Relaxed structures from a DFT study of these cases:
- tricarbonyl(trimethylenemethane)ruthenium adsorbed on a full inhibitor layer of trimethoxy(propyl)silane (bound by Si(nPr)(OMe)3 → SiC5H13O2* + CH3O*; 1.7 per nm²) on bare TiN(100)
- the reaction [CH3O]* + Ru(tmm)(CO)3 → [CH3O]Ru(tmm)(CO)2* + CO (Ru(tmm)(CO)3 = tricarbonyl(trimethylenemethane)ruthenium) at a full inhibitor layer of trimethoxy(propyl)silane (bound by Si(nPr)(OMe)3 → SiC5H13O2* + CH3O*; 1.7 per nm²) on bare TiN(100)
- the reaction Ru(tmm)(CO)3 → Ru(tmm)(CO)2* + CO* (Ru(tmm)(CO)3 = tricarbonyl(trimethylenemethane)ruthenium) at a full inhibitor layer of trimethoxy(propyl)silane (bound by Si(nPr)(OMe)3 → SiC5H13O2* + CH3O*; 1.7 per nm²) on bare TiN(100)
- tricarbonyl(trimethylenemethane)ruthenium adsorbed on a full inhibitor layer of trimethoxy(propyl)silane (bound by Si(nPr)(OMe)3 → SiC5H13O2* + CH3O*; 1.7 per nm²), less one molecule per cell, on bare TiN(100)
- the reaction Ru(tmm)(CO)3 → Ru(tmm)(CO)2* + CO* (Ru(tmm)(CO)3 = tricarbonyl(trimethylenemethane)ruthenium) at a full inhibitor layer of trimethoxy(propyl)silane (bound by Si(nPr)(OMe)3 → SiC5H13O2* + CH3O*; 1.7 per nm²), less one molecule per cell, on bare TiN(100)
- the reaction [CH3O]* + Ru(tmm)(CO)3 → [CH3O]Ru(tmm)(CO)2* + CO (Ru(tmm)(CO)3 = tricarbonyl(trimethylenemethane)ruthenium) at a full inhibitor layer of trimethoxy(propyl)silane (bound by Si(nPr)(OMe)3 → SiC5H13O2* + CH3O*; 1.7 per nm²), less one molecule per cell, on bare TiN(100)

They can include metastable forms and reference structures, such as a clean host or a free molecule. Learned potentials proposed many of the starting structures, and made any amorphous part.

A slab (C25H54N80O12RuSi3Ti80), relaxed in r2SCAN+rVV10 with the first 80 atoms held:
255
Lattice="13.3585 0 0 0 13.3585 0 0 0 30" pbc="T T F"
N 0 0 6
N 6.679 0 6
Ti 4.676 0.668 6
Ti 11.355 0.668 6
N 2.672 1.336 6
N 9.351 1.336 6
Ti 0.668 2.004 6
Ti 7.347 2.004 6
N 5.343 2.672 6
N 12.023 2.672 6
Ti 3.34 3.34 6
Ti 10.019 3.34 6
N 1.336 4.008 6
N 8.015 4.008 6
Ti 6.011 4.676 6
Ti 12.691 4.676 6
N 4.008 5.343 6
N 10.687 5.343 6
Ti 2.004 6.011 6
Ti 8.683 6.011 6
N 0 6.679 6
N 6.679 6.679 6
Ti 4.676 7.347 6
Ti 11.355 7.347 6
N 2.672 8.015 6
N 9.351 8.015 6
Ti 0.668 8.683 6
Ti 7.347 8.683 6
N 5.343 9.351 6
N 12.023 9.351 6
Ti 3.34 10.019 6
Ti 10.019 10.019 6
N 1.336 10.687 6
N 8.015 10.687 6
Ti 6.011 11.355 6
Ti 12.691 11.355 6
N 4.008 12.023 6
N 10.687 12.023 6
Ti 2.004 12.691 6
Ti 8.683 12.691 6
Ti 0 0 8.112
Ti 6.679 0 8.112
N 4.676 0.668 8.112
N 11.355 0.668 8.112
Ti 2.672 1.336 8.112
Ti 9.351 1.336 8.112
N 0.668 2.004 8.112
N 7.347 2.004 8.112
Ti 5.343 2.672 8.112
Ti 12.023 2.672 8.112
N 3.34 3.34 8.112
N 10.019 3.34 8.112
Ti 1.336 4.008 8.112
Ti 8.015 4.008 8.112
N 6.011 4.676 8.112
N 12.691 4.676 8.112
Ti 4.008 5.343 8.112
Ti 10.687 5.343 8.112
N 2.004 6.011 8.112
N 8.683 6.011 8.112
Ti 0 6.679 8.112
Ti 6.679 6.679 8.112
N 4.676 7.347 8.112
N 11.355 7.347 8.112
Ti 2.672 8.015 8.112
Ti 9.351 8.015 8.112
N 0.668 8.683 8.112
N 7.347 8.683 8.112
Ti 5.343 9.351 8.112
Ti 12.023 9.351 8.112
N 3.34 10.019 8.112
N 10.019 10.019 8.112
Ti 1.336 10.687 8.112
Ti 8.015 10.687 8.112
N 6.011 11.355 8.112
N 12.691 11.355 8.112
Ti 4.008 12.023 8.112
Ti 10.687 12.023 8.112
N 2.004 12.691 8.112
N 8.683 12.691 8.112
N 0 0 10.238
N 6.686 0.004 10.237
Ti 4.665 0.695 10.226
Ti 11.358 0.679 10.227
N 9.348 1.338 10.243
Ti 0.67 2.004 10.233
Ti 7.34 1.998 10.18
N 5.348 2.675 10.248
N 12.036 2.666 10.215
Ti 3.346 3.322 10.221
Ti 10.048 3.327 10.243
N 1.337 4.007 10.241
N 8.007 4 10.241
Ti 5.969 4.672 10.21
Ti 12.68 4.661 10.24
N 10.69 5.347 10.241
Ti 2.021 6.023 10.236
Ti 8.688 6.005 10.22
N 0.004 6.666 10.232
N 6.672 6.677 10.228
Ti 4.658 7.349 10.217
Ti 11.367 7.352 10.195
N 2.668 8.019 10.244
N 9.353 8.017 10.24
Ti 0.658 8.67 10.236
Ti 7.331 8.69 10.228
N 12.021 9.347 10.232
N 5.337 9.354 10.242
Ti 3.342 10.002 10.191
Ti 10.039 10.026 10.206
N 1.335 10.694 10.233
N 8.021 10.688 10.228
Ti 12.664 11.346 10.227
Ti 6.007 11.368 10.23
N 4.004 12.023 10.226
Ti 2.017 12.722 10.2
Ti 8.709 12.688 10.209
N 2.667 1.343 10.258
N 4.001 5.341 10.264
N 10.688 12.028 10.255
Ti 9.443 1.311 12.228
Ti 1.36 3.999 12.227
Ti 8.039 4.092 12.219
Ti 10.654 5.261 12.223
Ti 6.661 6.662 12.213
Ti 9.24 8.024 12.225
Ti 1.269 10.712 12.198
Ti 8.044 10.701 12.211
Ti 4.012 12.116 12.196
Ti 13.347 13.353 12.227
N 4.682 0.67 12.337
N 11.353 0.651 12.328
N 0.693 1.995 12.344
Ti 5.22 2.716 12.291
N 3.329 3.339 12.347
N 6.025 4.673 12.316
Ti 0.085 6.629 12.269
N 4.679 7.368 12.313
Ti 2.629 7.918 12.289
N 0.656 8.693 12.343
Ti 5.476 9.351 12.286
Ti 12.035 9.465 12.275
N 10.008 10.004 12.326
N 1.997 12.682 12.329
N 8.685 12.698 12.33
Ti 6.676 13.235 12.269
Ti 12.032 2.682 12.358
N 9.993 3.346 12.375
N 12.694 4.685 12.361
N 2.001 5.994 12.402
N 8.673 6.008 12.402
N 7.355 8.683 12.413
N 6.013 11.357 12.371
N 12.705 11.366 12.388
Ti 2.634 1.311 12.542
Ti 4.012 5.376 12.486
Ti 10.679 12.024 12.476
N 7.411 2.031 12.717
N 11.294 7.32 12.675
N 3.315 10.072 12.676
Si 11.658 7.47 14.328
Si 3.446 9.814 14.35
O 2.67 1.215 14.417
Si 7.064 1.806 14.36
O 4.208 5.459 14.386
O 10.602 12.001 14.414
O 6.732 0.16 14.47
C 11.889 2.375 14.457
O 13.152 6.74 14.542
O 11.917 9.109 14.486
O 5.085 9.563 14.527
O 5.628 2.612 14.557
H 5.732 6.833 14.631
O 2.694 8.353 14.564
H 9.042 10.665 14.681
H 8.594 7.59 14.927
H 1.761 11.392 14.902
H 4.735 0.104 15.023
H 0.85 0.42 15.036
H 6.161 5.139 14.971
C 5.348 5.877 15.044
H 0.509 9.491 15.02
H 9.523 3.758 15.125
H 12.653 4.79 15.102
H 1.022 5.205 15.109
H 5.636 11.922 15.08
H 6.954 9.172 15.228
C 9.587 11.513 15.156
C 1.637 1.133 15.342
C 0.02 5.57 15.34
H 3.278 12.056 15.333
C 5.687 12.99 15.283
H 10.252 5.812 15.446
C 12.859 9.716 15.373
H 12.67 10.79 15.358
C 2.692 11.135 15.432
H 1.146 2.105 15.491
H 4.118 3.562 15.543
H 8.852 12.263 15.472
O 11.758 2.087 15.563
H 2.821 6.58 15.573
C 10.502 6.862 15.642
C 5.955 9.346 15.628
H 9.066 1.421 15.688
C 8.244 2.148 15.745
C 4.895 2.837 15.771
H 8.014 4.303 15.83
C 2.584 7.621 15.789
C 9.221 7.681 15.827
C 8.81 3.555 15.933
H 9.478 8.74 15.922
H 4.441 1.911 16.119
H 5.154 6.056 16.114
H 10.007 10.951 16.088
H 1.569 7.719 16.174
H 5.645 8.473 16.205
H 2.012 0.794 16.32
H 5.973 10.222 16.278
H 5.91 13.152 16.344
H 13.322 5.825 16.401
H 12.732 9.329 16.385
H 5.569 3.241 16.532
H 3.288 8.006 16.533
H 11.065 6.864 16.586
H 7.687 1.865 16.651
H 8.023 6.238 16.929
C 2.353 10.901 16.912
H 1.742 10 17.021
C 8.421 7.248 17.05
H 7.584 7.921 17.242
H 1.724 11.73 17.247
C 9.485 3.702 17.293
H 10.26 2.944 17.414
H 9.946 4.682 17.424
O 12.702 12.949 17.544
H 7.983 13.174 17.474
H 4.164 9.91 17.615
H 4.222 11.671 17.702
C 11.727 12.349 17.658
C 3.568 10.802 17.822
H 7.325 10.836 17.85
H 9.056 7.253 17.94
Ru 10.134 11.368 17.931
H 8.755 3.569 18.097
C 10.953 9.71 18.205
C 8.709 13.084 18.274
O 11.43 8.696 18.491
H 9.172 0.645 18.608
C 8.081 10.771 18.626
H 3.27 10.757 18.871
H 8.053 9.883 19.245
C 8.598 11.984 19.172
C 9.748 11.804 20.022
H 10.261 12.685 20.389
H 9.786 10.936 20.668

A slab (C18H48N80O9Si3Ti80), relaxed in r2SCAN+rVV10 with the first 80 atoms held:
238
Lattice="13.3585 0 0 0 13.3585 0 0 0 25" pbc="T T F"
N 0 0 6
N 6.679 0 6
Ti 4.676 0.668 6
Ti 11.355 0.668 6
N 2.672 1.336 6
N 9.351 1.336 6
Ti 0.668 2.004 6
Ti 7.347 2.004 6
N 5.343 2.672 6
N 12.023 2.672 6
Ti 3.34 3.34 6
Ti 10.019 3.34 6
N 1.336 4.008 6
N 8.015 4.008 6
Ti 6.011 4.676 6
Ti 12.691 4.676 6
N 4.008 5.343 6
N 10.687 5.343 6
Ti 2.004 6.011 6
Ti 8.683 6.011 6
N 0 6.679 6
N 6.679 6.679 6
Ti 4.676 7.347 6
Ti 11.355 7.347 6
N 2.672 8.015 6
N 9.351 8.015 6
Ti 0.668 8.683 6
Ti 7.347 8.683 6
N 5.343 9.351 6
N 12.023 9.351 6
Ti 3.34 10.019 6
Ti 10.019 10.019 6
N 1.336 10.687 6
N 8.015 10.687 6
Ti 6.011 11.355 6
Ti 12.691 11.355 6
N 4.008 12.023 6
N 10.687 12.023 6
Ti 2.004 12.691 6
Ti 8.683 12.691 6
Ti 0 0 8.112
Ti 6.679 0 8.112
N 4.676 0.668 8.112
N 11.355 0.668 8.112
Ti 2.672 1.336 8.112
Ti 9.351 1.336 8.112
N 0.668 2.004 8.112
N 7.347 2.004 8.112
Ti 5.343 2.672 8.112
Ti 12.023 2.672 8.112
N 3.34 3.34 8.112
N 10.019 3.34 8.112
Ti 1.336 4.008 8.112
Ti 8.015 4.008 8.112
N 6.011 4.676 8.112
N 12.691 4.676 8.112
Ti 4.008 5.343 8.112
Ti 10.687 5.343 8.112
N 2.004 6.011 8.112
N 8.683 6.011 8.112
Ti 0 6.679 8.112
Ti 6.679 6.679 8.112
N 4.676 7.347 8.112
N 11.355 7.347 8.112
Ti 2.672 8.015 8.112
Ti 9.351 8.015 8.112
N 0.668 8.683 8.112
N 7.347 8.683 8.112
Ti 5.343 9.351 8.112
Ti 12.023 9.351 8.112
N 3.34 10.019 8.112
N 10.019 10.019 8.112
Ti 1.336 10.687 8.112
Ti 8.015 10.687 8.112
N 6.011 11.355 8.112
N 12.691 11.355 8.112
Ti 4.008 12.023 8.112
Ti 10.687 12.023 8.112
N 2.004 12.691 8.112
N 8.683 12.691 8.112
N 6.683 0.002 10.235
Ti 11.348 0.644 10.201
Ti 4.657 0.695 10.23
N 9.349 1.335 10.23
Ti 0.698 1.993 10.2
Ti 7.339 1.996 10.208
N 5.344 2.674 10.248
N 12.037 2.665 10.235
Ti 3.346 3.328 10.224
Ti 10.019 3.336 10.224
N 1.337 4.008 10.232
N 8.002 4.002 10.235
Ti 5.973 4.67 10.212
Ti 12.69 4.696 10.219
N 10.69 5.349 10.232
Ti 2.023 6.022 10.238
Ti 8.69 6.005 10.221
N 0.006 6.673 10.229
N 6.673 6.677 10.229
Ti 4.657 7.347 10.218
Ti 11.364 7.353 10.189
N 2.668 8.019 10.246
N 9.355 8.02 10.24
Ti 0.656 8.664 10.244
Ti 7.334 8.689 10.227
N 12.021 9.346 10.242
N 5.339 9.352 10.239
Ti 3.342 10.003 10.195
Ti 10.044 10.037 10.209
N 1.334 10.69 10.237
N 8.022 10.687 10.228
Ti 12.665 11.344 10.226
Ti 6.008 11.367 10.229
N 4.005 12.022 10.226
Ti 2.017 12.715 10.203
Ti 8.709 12.688 10.208
N 0.001 13.355 10.232
N 2.669 1.342 10.265
N 4.003 5.341 10.264
N 10.689 12.024 10.26
Ti 9.457 1.316 12.212
Ti 12.045 2.684 12.209
Ti 1.354 4.002 12.217
Ti 8.04 4.096 12.212
Ti 10.657 5.247 12.214
Ti 6.662 6.661 12.21
Ti 9.243 8.024 12.221
Ti 1.264 10.712 12.203
Ti 8.044 10.7 12.21
Ti 4.012 12.118 12.196
Ti 13.344 13.353 12.218
N 0.653 2.003 12.346
Ti 5.215 2.716 12.285
N 3.322 3.34 12.349
N 6.025 4.675 12.322
Ti 0.088 6.632 12.266
N 4.68 7.366 12.319
Ti 2.628 7.915 12.288
Ti 5.483 9.348 12.279
Ti 12.039 9.463 12.286
N 10.009 10.008 12.331
N 1.997 12.681 12.34
N 8.687 12.701 12.328
Ti 6.675 13.236 12.26
N 4.674 0.67 12.353
N 11.369 0.684 12.355
N 10.024 3.328 12.4
N 12.686 4.658 12.372
N 1.999 5.991 12.404
N 8.677 6.008 12.4
N 0.655 8.691 12.356
N 7.359 8.682 12.414
N 6.014 11.355 12.371
N 12.703 11.367 12.394
Ti 2.625 1.309 12.526
Ti 4.012 5.375 12.487
Ti 10.675 12.021 12.522
N 7.392 2.021 12.645
N 11.294 7.308 12.682
N 3.323 10.064 12.654
Si 7.117 1.821 14.303
Si 11.65 7.418 14.333
Si 3.468 9.834 14.325
O 2.6 1.346 14.43
O 4.184 5.451 14.403
O 10.579 11.988 14.414
O 6.763 0.19 14.489
O 13.166 6.736 14.548
O 11.844 9.057 14.531
O 5.102 9.565 14.534
O 5.703 2.634 14.578
O 2.695 8.391 14.579
H 5.623 6.905 14.678
H 8.616 7.293 14.828
H 6.169 5.229 14.939
H 9.387 10.378 14.914
H 4.756 0.218 15.039
H 9.436 2.01 14.999
H 2.064 3.271 14.957
H 5.573 11.995 15.035
H 3.06 12.157 14.964
H 0.773 2.051 15.1
H 12.794 4.748 15.067
H 1.125 5.29 15.123
C 5.311 5.912 15.057
H 8.621 11.981 15.073
C 1.857 2.215 15.216
C 9.571 11.433 15.188
C 0.095 5.577 15.334
H 6.871 8.862 15.251
H 1.698 11.163 15.293
C 5.683 13.05 15.282
H 10.401 5.608 15.387
H 12.397 10.789 15.436
C 2.792 11.189 15.408
C 8.483 2.271 15.485
H 0.255 9.468 15.517
H 8.517 3.366 15.588
H 4.273 3.628 15.63
H 2.826 6.637 15.617
C 10.527 6.676 15.623
C 5.984 9.369 15.63
C 12.551 9.719 15.577
C 5.05 2.894 15.825
C 9.152 7.325 15.787
C 2.607 7.685 15.817
H 9.273 8.384 16.04
H 5.131 6.029 16.139
H 6.284 10.329 16.057
H 4.607 1.981 16.223
H 1.602 7.8 16.227
H 2.102 2.093 16.282
H 9.841 11.451 16.257
H 5.916 13.159 16.346
H 13.354 5.808 16.398
H 5.522 8.754 16.405
H 5.77 3.304 16.539
H 3.333 8.072 16.539
H 8.146 5.58 16.582
H 11.058 6.695 16.585
H 12.157 9.416 16.552
H 8.402 0.513 16.722
C 8.309 6.627 16.848
C 8.437 1.597 16.861
C 3.142 11.208 16.901
H 7.328 7.094 16.96
H 4.229 11.166 17.031
H 3.003 13.354 17.106
H 10.568 1.657 17.216
H 7.517 1.872 17.388
H 2.745 10.314 17.394
H 1.513 12.508 17.493
C 2.601 12.458 17.584
C 9.645 1.961 17.715
H 8.808 6.65 17.82
H 9.695 3.041 17.879
H 2.857 12.486 18.645
H 9.613 1.473 18.692

A slab (C25H54N80O12RuSi3Ti80), relaxed in r2SCAN+rVV10 with the first 80 atoms held:
255
Lattice="13.3585 0 0 0 13.3585 0 0 0 30" pbc="T T F"
N 0 0 6
N 6.679 0 6
Ti 4.676 0.668 6
Ti 11.355 0.668 6
N 2.672 1.336 6
N 9.351 1.336 6
Ti 0.668 2.004 6
Ti 7.347 2.004 6
N 5.343 2.672 6
N 12.023 2.672 6
Ti 3.34 3.34 6
Ti 10.019 3.34 6
N 1.336 4.008 6
N 8.015 4.008 6
Ti 6.011 4.676 6
Ti 12.691 4.676 6
N 4.008 5.343 6
N 10.687 5.343 6
Ti 2.004 6.011 6
Ti 8.683 6.011 6
N 0 6.679 6
N 6.679 6.679 6
Ti 4.676 7.347 6
Ti 11.355 7.347 6
N 2.672 8.015 6
N 9.351 8.015 6
Ti 0.668 8.683 6
Ti 7.347 8.683 6
N 5.343 9.351 6
N 12.023 9.351 6
Ti 3.34 10.019 6
Ti 10.019 10.019 6
N 1.336 10.687 6
N 8.015 10.687 6
Ti 6.011 11.355 6
Ti 12.691 11.355 6
N 4.008 12.023 6
N 10.687 12.023 6
Ti 2.004 12.691 6
Ti 8.683 12.691 6
Ti 0 0 8.112
Ti 6.679 0 8.112
N 4.676 0.668 8.112
N 11.355 0.668 8.112
Ti 2.672 1.336 8.112
Ti 9.351 1.336 8.112
N 0.668 2.004 8.112
N 7.347 2.004 8.112
Ti 5.343 2.672 8.112
Ti 12.023 2.672 8.112
N 3.34 3.34 8.112
N 10.019 3.34 8.112
Ti 1.336 4.008 8.112
Ti 8.015 4.008 8.112
N 6.011 4.676 8.112
N 12.691 4.676 8.112
Ti 4.008 5.343 8.112
Ti 10.687 5.343 8.112
N 2.004 6.011 8.112
N 8.683 6.011 8.112
Ti 0 6.679 8.112
Ti 6.679 6.679 8.112
N 4.676 7.347 8.112
N 11.355 7.347 8.112
Ti 2.672 8.015 8.112
Ti 9.351 8.015 8.112
N 0.668 8.683 8.112
N 7.347 8.683 8.112
Ti 5.343 9.351 8.112
Ti 12.023 9.351 8.112
N 3.34 10.019 8.112
N 10.019 10.019 8.112
Ti 1.336 10.687 8.112
Ti 8.015 10.687 8.112
N 6.011 11.355 8.112
N 12.691 11.355 8.112
Ti 4.008 12.023 8.112
Ti 10.687 12.023 8.112
N 2.004 12.691 8.112
N 8.683 12.691 8.112
Ti 7.329 2 10.124
Ti 3.351 10.007 10.144
Ti 11.38 0.64 10.222
Ti 4.673 0.691 10.228
Ti 0.661 1.952 10.223
Ti 3.345 3.33 10.212
Ti 10.026 3.327 10.227
N 1.334 4 10.231
N 8.002 3.994 10.245
Ti 5.976 4.665 10.214
Ti 12.694 4.679 10.229
N 10.692 5.343 10.231
Ti 2.024 6.035 10.243
Ti 8.691 5.997 10.224
N 0.011 6.672 10.232
N 6.673 6.675 10.228
Ti 11.371 7.345 10.195
Ti 4.656 7.353 10.221
N 9.355 8.014 10.235
Ti 7.328 8.69 10.222
N 5.337 9.359 10.239
N 12.029 9.357 10.242
Ti 10.044 10.033 10.197
N 8.023 10.69 10.224
Ti 6.016 11.372 10.235
Ti 12.677 11.379 10.215
N 4.001 12.024 10.245
Ti 1.989 12.724 10.201
Ti 8.7 12.699 10.208
N 6.687 0.011 10.254
N 2.669 1.342 10.265
N 9.35 1.336 10.251
N 5.348 2.671 10.254
N 12.032 2.662 10.251
N 4.004 5.344 10.259
N 2.674 8.031 10.258
Ti 0.667 8.673 10.252
N 1.344 10.691 10.256
N 10.685 12.025 10.265
N 13.357 13.353 10.262
Ti 9.421 1.332 12.235
Ti 1.357 4.012 12.22
Ti 8.035 4.078 12.232
Ti 10.658 5.252 12.213
Ti 6.666 6.654 12.21
Ti 9.247 8.017 12.212
Ti 1.293 10.708 12.231
Ti 8.042 10.701 12.207
Ti 4.02 12.108 12.215
N 11.309 0.677 12.345
N 0.645 1.99 12.288
Ti 5.211 2.714 12.305
Ti 12.036 2.682 12.289
N 3.334 3.348 12.297
N 6.025 4.667 12.322
N 12.691 4.669 12.347
Ti 0.095 6.64 12.274
N 4.688 7.367 12.318
Ti 2.638 7.925 12.319
Ti 5.49 9.354 12.291
Ti 12.045 9.448 12.273
N 10.013 9.99 12.275
N 12.677 11.345 12.338
N 2.042 12.698 12.295
N 8.677 12.705 12.31
Ti 6.677 13.255 12.306
N 4.674 0.666 12.352
N 10.021 3.338 12.366
N 2.01 5.998 12.409
N 8.677 6 12.401
N 0.665 8.697 12.364
N 7.363 8.68 12.398
N 6.024 11.366 12.379
Ti 2.629 1.314 12.489
Ti 4.017 5.376 12.478
Ti 10.651 12.016 12.519
Ti 13.355 13.292 12.627
N 11.3 7.312 12.671
N 3.322 10.115 12.807
N 7.438 2.077 12.876
O 2.433 1.638 14.337
H 1.002 3.121 14.325
Si 11.663 7.447 14.327
O 4.196 5.388 14.387
Si 3.573 9.77 14.449
O 10.414 11.787 14.366
O 6.8 0.189 14.525
Si 6.969 1.862 14.488
O 13.184 6.783 14.532
O 11.832 9.086 14.496
O 5.222 9.479 14.488
H 9.142 10.17 14.505
O 0.551 12.469 14.517
O 5.438 2.505 14.583
O 12.048 2.89 14.591
H 5.816 6.648 14.63
O 2.789 8.315 14.599
H 2.68 3.666 14.672
C 13.058 13.334 14.735
C 1.957 2.854 14.817
H 8.681 7.446 14.827
H 6.105 4.942 15.037
H 6.885 8.438 15.025
C 9.367 11.137 14.996
H 8.458 11.757 15.002
H 9.232 3.896 15.124
C 5.346 5.74 15.062
H 5.931 11.815 15.134
H 1.092 5.308 15.159
H 9.864 2.295 15.346
H 12.732 4.888 15.281
C 0.103 5.684 15.412
H 10.389 5.662 15.385
H 0.223 9.669 15.431
C 12.209 2.169 15.506
C 6.159 9.1 15.488
H 3.194 11.961 15.455
C 5.993 12.85 15.468
H 4.985 13.272 15.496
H 2.747 6.541 15.609
C 10.549 6.723 15.622
C 12.5 9.746 15.576
H 12.194 10.79 15.563
H 3.914 1.871 15.815
C 4.75 2.562 15.846
C 9.246 3.052 15.828
C 9.202 7.422 15.795
C 2.64 7.601 15.827
C 3.115 10.933 15.833
H 1.708 2.797 15.881
H 6.686 9.98 15.867
C 7.836 2.513 16.005
H 4.388 3.577 15.996
H 2.044 10.814 16.029
H 9.613 10.906 16.042
H 5.139 5.977 16.119
H 9.365 8.465 16.083
H 1.661 7.82 16.258
H 5.667 8.587 16.314
H 7.206 3.312 16.414
H 0.103 6.029 16.448
H 8.039 5.728 16.476
H 3.416 7.89 16.539
H 12.223 9.283 16.529
H 6.447 12.896 16.462
C 10.65 0.201 16.631
Ru 12.467 0.69 16.569
H 11.087 6.718 16.58
H 5.426 2.29 16.659
H 1.886 0.321 16.767
H 7.85 1.721 16.762
C 8.314 6.727 16.819
H 4.985 10.832 16.924
O 9.542 13.328 16.865
H 10.842 3.926 17.037
H 7.393 7.28 17.007
C 3.917 10.782 17.138
H 0.522 11.67 17.146
C 9.857 3.471 17.158
C 1.181 0.871 17.377
H 3.746 9.788 17.564
H 1.473 1.871 17.674
H 9.21 4.187 17.668
C 13.186 12.268 17.723
H 9.984 2.605 17.809
H 8.838 6.621 17.772
H 3.803 12.837 17.822
C 0.272 0.169 18.232
C 3.592 11.831 18.193
H 12.419 11.727 18.266
H 2.54 11.807 18.476
C 12.638 0.975 18.859
H 12.884 1.992 19.139
H 4.192 11.673 19.091
H 11.847 0.495 19.423
